Relaxed surfaces of NiEr2Sb2 (P-4m2)

Miller indices refer to the conventional cell with roughly a = 4.4 Å, c = 6.2 Å. A slab's termination, or an adsorbate's site, needn't be the most stable one. Unless it was free, the lattice is the bulk crystal's, which may come from another functional.

A (001) slab (4 Er, 2 Ni and 4 Sb atoms), relaxed in RPBE:
10
Lattice="4.4328 0 0 0 4.4328 0 0 0 25.1552" pbc="T T F"
Er 2.216 0 7.779
Sb 0 2.216 7.789
Ni 0 0 9.382
Sb 2.216 0 10.912
Er 0 2.216 11.106
Er 2.216 0 14.049
Sb 0 2.216 14.243
Ni 0 0 15.773
Sb 2.216 0 17.366
Er 0 2.216 17.376

A (001) slab with C added as an adsorbate (1 C, 8 Er, 4 Ni and 8 Sb atoms), relaxed in RPBE with the first 12 atoms held:
21
Lattice="4.4328 4.4328 0 -4.4328 4.4328 0 0 0 25.1552" pbc="T T F"
Sb 0 2.216 6.539
Er -2.216 4.433 6.529
Er 2.216 4.433 6.529
Sb 0 6.649 6.539
Ni 0 0 8.132
Ni 0 4.433 8.132
Sb -2.216 4.433 9.662
Sb 2.216 4.433 9.662
Er 0 2.216 9.856
Er 0 6.649 9.856
Er -2.216 4.433 12.799
Er 2.216 4.433 12.799
Sb 0.01 2.216 13.057
Sb -0.01 6.649 13.057
Ni 0 0 14.596
Ni 0 4.433 14.596
Sb -2.217 4.333 16.023
Sb 2.216 4.533 16.024
Er 0.034 2.217 16.301
Er -0.034 6.649 16.301
C -2.217 2.217 17.02

A (001) slab with C added as an adsorbate (1 C, 8 Er, 4 Ni and 8 Sb atoms), relaxed in RPBE with the first 12 atoms held:
21
Lattice="4.4328 4.4328 0 -4.4328 4.4328 0 0 0 25.1552" pbc="T T F"
Sb 0 2.216 6.539
Er -2.216 4.433 6.529
Er 2.216 4.433 6.529
Sb 0 6.649 6.539
Ni 0 0 8.132
Ni 0 4.433 8.132
Sb -2.216 4.433 9.662
Sb 2.216 4.433 9.662
Er 0 2.216 9.856
Er 0 6.649 9.856
Er -2.216 4.433 12.799
Er 2.216 4.433 12.799
Sb 0 2.179 13.039
Sb 0 6.687 13.039
Ni 0 4.433 14.413
Ni 0 0 14.637
Sb -2.173 4.433 16.098
Sb 2.173 4.433 16.098
Er 0 2.247 16.245
Er 0 6.619 16.245
C 0 0 16.753

A (001) slab with CH3 added as an adsorbate (1 C, 8 Er, 3 H, 4 Ni and 8 Sb atoms), relaxed in RPBE with the first 12 atoms held:
24
Lattice="4.4328 4.4328 0 -4.4328 4.4328 0 0 0 25.1552" pbc="T T F"
Sb 0 2.216 6.539
Er -2.216 4.433 6.529
Er 2.216 4.433 6.529
Sb 0 6.649 6.539
Ni 0 0 8.132
Ni 0 4.433 8.132
Sb -2.216 4.433 9.662
Sb 2.216 4.433 9.662
Er 0 2.216 9.856
Er 0 6.649 9.856
Er -2.216 4.433 12.799
Er 2.216 4.433 12.799
Sb 0 6.65 13.015
Sb 0 2.215 13.051
Ni 0 4.459 14.533
Ni 0 8.839 14.538
Sb -2.214 4.429 16.009
Sb 2.214 4.43 16.009
Er 0 6.646 16.185
Er 0.001 2.208 16.551
C 0.007 2.141 18.901
H -0.049 1.114 19.306
H 0.92 2.593 19.329
H -0.847 2.692 19.338

A (001) slab with CH3 added as an adsorbate (1 C, 8 Er, 3 H, 4 Ni and 8 Sb atoms), relaxed in RPBE with the first 12 atoms held:
24
Lattice="4.4328 4.4328 0 -4.4328 4.4328 0 0 0 25.1552" pbc="T T F"
Sb 0 2.216 6.539
Er -2.216 4.433 6.529
Er 2.216 4.433 6.529
Sb 0 6.649 6.539
Ni 0 0 8.132
Ni 0 4.433 8.132
Sb -2.216 4.433 9.662
Sb 2.216 4.433 9.662
Er 0 2.216 9.856
Er 0 6.649 9.856
Er -2.216 4.433 12.799
Er 2.216 4.433 12.799
Sb 0 2.211 13.052
Sb 0 6.655 13.052
Ni 0.001 4.433 14.483
Ni 4.431 4.433 14.551
Sb -2.018 4.433 16.003
Sb 2.017 4.433 16.007
Er 0.003 1.867 16.468
Er 0.003 6.999 16.468
C -4.38 4.433 18.421
H 0.655 0.846 18.826
H 0.655 8.02 18.826
H 3.54 4.433 18.988

A (001) slab (8 Er, 4 Ni and 8 Sb atoms), relaxed in RPBE with the first 12 atoms held:
20
Lattice="4.4328 4.4328 0 -4.4328 4.4328 0 0 0 25.1552" pbc="T T F"
Sb 0 2.216 6.539
Er -2.216 4.433 6.529
Er 2.216 4.433 6.529
Sb 0 6.649 6.539
Ni 0 0 8.132
Ni 0 4.433 8.132
Sb -2.216 4.433 9.662
Sb 2.216 4.433 9.662
Er 0 2.216 9.856
Er 0 6.649 9.856
Er -2.216 4.433 12.799
Er 2.216 4.433 12.799
Sb 0 2.216 12.999
Sb 0 6.649 12.999
Ni 0 0 14.522
Ni 0 4.433 14.522
Er 0 2.216 16.127
Sb -2.216 4.432 16.117
Sb 2.216 4.433 16.117
Er 0 6.649 16.127
